Relaxed surfaces of PaRu3C (Pm-3m)

Miller indices refer to the conventional cell with roughly a = 4.1 Å. A slab's termination, or an adsorbate's site, needn't be the most stable one. Unless it was free, the lattice is the bulk crystal's, which may come from another functional.

A (100) slab (4 C, 4 Pa and 12 Ru atoms), relaxed in r2SCAN+rVV10 with the first 10 atoms held:
20
Lattice="4.1438 0 0 0 4.1438 0 0 0 30.0034" pbc="T T F"
Pa 0 0 11.894
Ru 2.072 2.072 11.894
Ru 2.072 0 13.966
Ru 0 2.072 13.966
C 2.072 2.072 13.966
Pa 0 0 16.038
Ru 2.072 2.072 16.038
Ru 2.072 0 18.11
Ru 0 2.072 18.11
C 2.072 2.072 18.11
Pa 0 0 7.666
Ru 2.072 2.072 7.83
C 2.072 2.072 9.741
Ru 2.072 0 9.867
Ru 0 2.072 9.867
Ru 2.072 2.072 20.134
Pa 0 0 20.287
Ru 2.072 0 22.111
Ru 0 2.072 22.111
C 2.072 2.072 22.403

A (111) slab (12 C, 12 Pa and 36 Ru atoms), relaxed in r2SCAN+rVV10:
60
Lattice="5.8602 0 0 0 10.1502 0 0 0 29.8546" pbc="T T F"
C 0 10.102 7.943
Pa 0 3.46 8.913
Pa 2.93 8.388 8.917
Ru 1.379 0.779 9.083
Ru 4.481 0.779 9.083
Ru 2.93 3.522 9.079
Ru 1.554 5.91 9.116
Ru 4.306 5.91 9.116
Ru 0 8.533 9.107
C 2.93 1.783 9.95
C 0 6.692 10.014
Pa 0 0.005 11.349
Ru 2.93 0.015 11.328
Ru 1.478 2.543 11.344
Ru 4.382 2.543 11.344
Pa 2.93 5.075 11.336
Ru 0 5.063 11.386
Ru 1.471 7.605 11.375
Ru 4.389 7.605 11.375
C 0 3.35 12.508
C 2.93 8.493 12.48
Pa 2.93 1.692 13.697
Pa 0 6.767 13.717
Ru 0 1.711 13.773
Ru 1.445 4.216 13.768
Ru 4.415 4.216 13.768
Ru 2.93 6.789 13.766
Ru 1.48 9.298 13.763
Ru 4.38 9.298 13.763
C 2.93 5.088 14.91
C 0 10.137 14.945
Ru 1.485 0.859 16.087
Ru 4.375 0.859 16.087
Ru 2.93 3.364 16.082
Ru 1.45 5.928 16.091
Ru 4.41 5.928 16.091
Ru 0 8.436 16.089
Pa 2.93 8.458 16.138
Pa 0 3.384 16.158
C 2.93 1.725 17.347
C 0 6.733 17.375
Pa 0 0 18.518
Ru 2.93 0.012 18.469
Ru 1.452 2.532 18.51
Ru 4.408 2.532 18.51
Ru 0 5.061 18.527
Pa 2.93 5.07 18.506
Ru 1.459 7.62 18.479
Ru 4.401 7.62 18.479
C 2.93 8.533 19.84
C 0 3.292 19.905
Ru 2.93 6.692 20.747
Ru 1.376 9.315 20.739
Ru 4.484 9.315 20.739
Ru 0 1.553 20.775
Ru 1.551 4.296 20.772
Ru 4.309 4.296 20.772
Pa 2.93 1.615 20.941
Pa 0 6.837 20.938
C 2.93 5.123 21.912

A (110) slab (10 C, 10 Pa and 30 Ru atoms), relaxed in r2SCAN+rVV10:
50
Lattice="5.8602 0 0 0 8.2876 0 0 0 30.1506" pbc="T T F"
Ru 1.328 6.216 8.037
Ru 4.532 6.216 8.037
C 2.93 2.072 9.067
C 2.93 6.216 9.14
Pa 0 4.18 9.156
Pa 0 8.251 9.156
Ru 2.93 0.091 9.377
Ru 2.93 4.053 9.377
Ru 1.468 2.072 10.675
Ru 4.392 2.072 10.675
Ru 1.432 6.216 10.724
Ru 4.428 6.216 10.724
Pa 2.93 0.009 12.111
C 0 2.072 12.095
Pa 2.93 4.135 12.111
Ru 0 0.031 12.164
Ru 0 4.113 12.164
C 0 6.216 12.153
Ru 1.445 2.072 13.636
Ru 4.415 2.072 13.636
Ru 1.464 6.216 13.627
Ru 4.396 6.216 13.627
Pa 0 0 15.075
Ru 2.93 0 15.075
C 2.93 2.072 15.058
Pa 0 4.144 15.075
Ru 2.93 4.144 15.075
C 2.93 6.216 15.092
Ru 1.464 2.072 16.523
Ru 4.396 2.072 16.523
Ru 1.445 6.216 16.514
Ru 4.415 6.216 16.514
C 0 2.072 17.998
Ru 0 4.175 17.987
Pa 2.93 4.153 18.039
Ru 0 8.256 17.987
Pa 2.93 8.278 18.039
C 0 6.216 18.056
Ru 1.432 2.072 19.426
Ru 4.428 2.072 19.426
Ru 1.468 6.216 19.475
Ru 4.392 6.216 19.475
Ru 2.93 4.235 20.774
Ru 2.93 8.197 20.774
Pa 0 0.036 20.995
C 2.93 2.072 21.011
Pa 0 4.108 20.995
C 2.93 6.216 21.084
Ru 1.328 2.072 22.113
Ru 4.532 2.072 22.113

A (310) slab (16 C, 16 Pa and 48 Ru atoms), relaxed in r2SCAN+rVV10:
80
Lattice="8.2876 0 0 0 13.1039 0 0 0 25.9831" pbc="T T F"
Ru 2.072 6.45 7.886
Ru 2.072 0.588 8.063
C 2.072 11.707 8.34
Pa 0.167 4.929 8.391
Pa 3.976 4.929 8.391
C 6.216 11.794 8.436
Ru 4.193 11.743 8.644
Ru 8.238 11.743 8.644
Ru 6.216 3.514 9.098
Ru 2.072 3.09 9.206
Ru 2.072 9.894 9.231
Ru 6.216 9.856 9.243
C 2.072 7.897 9.351
Pa 4.206 1.253 9.511
Pa 8.225 1.253 9.511
C 6.216 7.845 9.474
Ru 0.058 7.828 9.795
Ru 4.086 7.828 9.795
Ru 6.216 6.028 10.309
Ru 6.216 12.446 10.426
Ru 2.072 5.846 10.469
Ru 2.072 12.511 10.454
C 6.216 3.974 10.994
Pa 0.016 10.456 11.008
Pa 4.128 10.456 11.008
C 2.072 3.91 11.053
Ru 4.162 3.915 11.078
Ru 8.269 3.915 11.078
Ru 6.216 1.973 11.614
Ru 2.072 8.486 11.716
Ru 6.216 8.514 11.682
Ru 2.072 1.965 11.754
Ru 4.154 0.018 12.343
Ru 8.277 0.018 12.343
Pa 4.156 6.579 12.276
Pa 8.275 6.579 12.276
C 6.216 0.054 12.377
C 2.072 13.1 12.366
Ru 2.072 4.591 13.014
Ru 6.216 4.582 12.969
Ru 2.072 11.122 12.993
Ru 6.216 11.155 12.991
C 2.072 9.119 13.606
Ru 0.01 9.155 13.64
Ru 4.134 9.155 13.64
C 6.216 9.177 13.617
Pa 0.012 2.594 13.707
Pa 4.131 2.594 13.707
Ru 6.216 7.207 14.229
Ru 2.072 0.658 14.301
Ru 6.216 0.687 14.267
Ru 2.072 7.2 14.369
Ru 0.019 5.258 14.905
Ru 4.125 5.258 14.905
C 6.216 5.262 14.931
C 2.072 5.199 14.989
Pa 4.159 11.821 14.975
Pa 8.272 11.821 14.975
Ru 6.216 3.327 15.514
Ru 6.216 9.766 15.529
Ru 2.072 9.831 15.557
Ru 2.072 3.145 15.674
Ru 4.202 1.345 16.188
Ru 8.23 1.345 16.188
C 2.072 1.328 16.509
Pa 0.062 7.92 16.473
Pa 4.082 7.92 16.473
C 6.216 1.276 16.632
Ru 2.072 12.42 16.74
Ru 6.216 6.082 16.778
Ru 6.216 12.383 16.752
Ru 2.072 5.659 16.885
Ru 0.049 10.534 17.34
Ru 4.094 10.534 17.34
C 2.072 10.483 17.547
Pa 4.311 4.244 17.592
Pa 8.12 4.244 17.592
C 6.216 10.569 17.643
Ru 6.216 8.584 17.92
Ru 6.216 2.723 18.097

A (100) slab (16 C, 16 Pa and 48 Ru atoms), relaxed in r2SCAN+rVV10:
80
Lattice="4.1438 0 0 0 16.5753 0 0 0 32.0753" pbc="T T F"
Pa 0 12.716 7.458
Ru 2.072 11.349 7.588
Ru 2.072 14.598 7.923
Pa 0 16.459 7.959
C 2.072 10.242 9.394
C 2.072 2.121 9.533
C 2.072 6.191 9.63
Ru 2.072 0.061 9.857
Ru 0 2.018 9.884
Ru 2.072 4.13 9.936
Ru 2.072 8.251 9.935
Ru 0 10.346 9.901
C 2.072 14.365 9.871
Ru 0 14.538 9.948
Ru 0 6.176 9.956
Ru 2.072 12.331 10.037
Pa 0 4.143 11.796
Pa 0 8.247 11.779
Pa 0 0.017 11.894
Ru 2.072 2.023 11.901
Ru 2.072 6.177 11.933
Pa 0 12.305 11.899
Ru 2.072 10.303 11.96
Ru 2.072 14.449 11.951
C 2.072 2.054 13.915
C 2.072 6.185 13.928
C 2.072 10.311 13.935
Ru 0 2.044 13.991
Ru 2.072 4.111 13.991
Ru 0 6.184 13.996
Ru 2.072 8.246 14.007
Ru 0 10.301 14.023
Ru 2.072 12.394 14.015
Ru 0 14.477 13.997
C 2.072 14.471 13.984
Ru 2.072 16.55 13.994
Ru 2.072 2.049 16.026
Pa 0 4.113 16.023
Ru 2.072 6.185 16.032
Pa 0 8.256 16.033
Ru 2.072 10.337 16.05
Ru 2.072 14.473 16.044
Pa 0 16.544 16.042
Pa 0 12.401 16.052
Ru 0 2.013 18.052
C 2.072 2.024 18.14
Ru 2.072 4.106 18.06
Ru 0 6.189 18.078
C 2.072 6.184 18.091
Ru 2.072 8.262 18.081
Ru 0 10.332 18.085
Ru 2.072 12.399 18.084
Ru 0 14.471 18.079
C 2.072 14.473 18.147
Ru 2.072 16.534 18.068
C 2.072 10.342 18.16
Ru 2.072 2.016 20.115
Ru 2.072 6.161 20.124
Ru 2.072 14.465 20.142
Pa 0 4.017 20.176
Pa 0 8.305 20.182
Ru 2.072 10.311 20.174
Pa 0 12.431 20.28
Pa 0 16.535 20.297
Ru 2.072 4.043 22.038
Ru 0 6.25 22.127
Ru 2.072 12.417 22.139
Ru 0 14.464 22.119
Ru 2.072 16.539 22.14
Ru 0 2.058 22.175
C 2.072 6.077 22.204
Ru 2.072 8.348 22.218
Ru 0 10.306 22.192
C 2.072 14.479 22.445
C 2.072 10.408 22.542
C 2.072 1.954 22.682
Pa 0 8.172 24.116
Ru 2.072 6.31 24.152
Ru 2.072 3.061 24.488
Pa 0 4.429 24.617
